Relaxed crystal structures

Mg4HgS5 (Cmc21), relaxed in r2SCAN+rVV10:
{"group": "Cmc2_1", "cell": {"a": 20.185, "b": 6.984, "c": 6.527}, "sites": [["Hg", "4a", 0, 0.3259, 0], ["Mg", "8b", 0.2015, 0.3344, -0.0002], ["Mg", "8b", 0.3978, 0.3324, -0.0006], ["S", "4a", 0, 0.3216, 0.3928], ["S", "8b", 0.2004, 0.3358, 0.3755], ["S", "8b", 0.3949, 0.3394, 0.373]]}

Mg4HgS5 (I-4), relaxed in r2SCAN+rVV10:
{"group": "I-4", "cell": {"a": 8.985, "c": 5.69}, "sites": [["Hg", "2a", 0, 0, 0], ["Mg", "8g", 0.0996, 0.302, 0.4985], ["S", "2c", 0, 0.5, 0.25], ["S", "8g", 0.1042, 0.7924, 0.7388]]}

LiMg2GaS4 (I-42m), relaxed in r2SCAN+rVV10:
{"group": "I-42m", "cell": {"a": 5.621, "c": 10.73}, "sites": [["Li", "2a", 0, 0, 0], ["Mg", "4d", 0, 0.5, 0.25], ["Ga", "2b", 0, 0, 0.5], ["S", "8i", 0.2377, 0.2377, 0.3805]]}
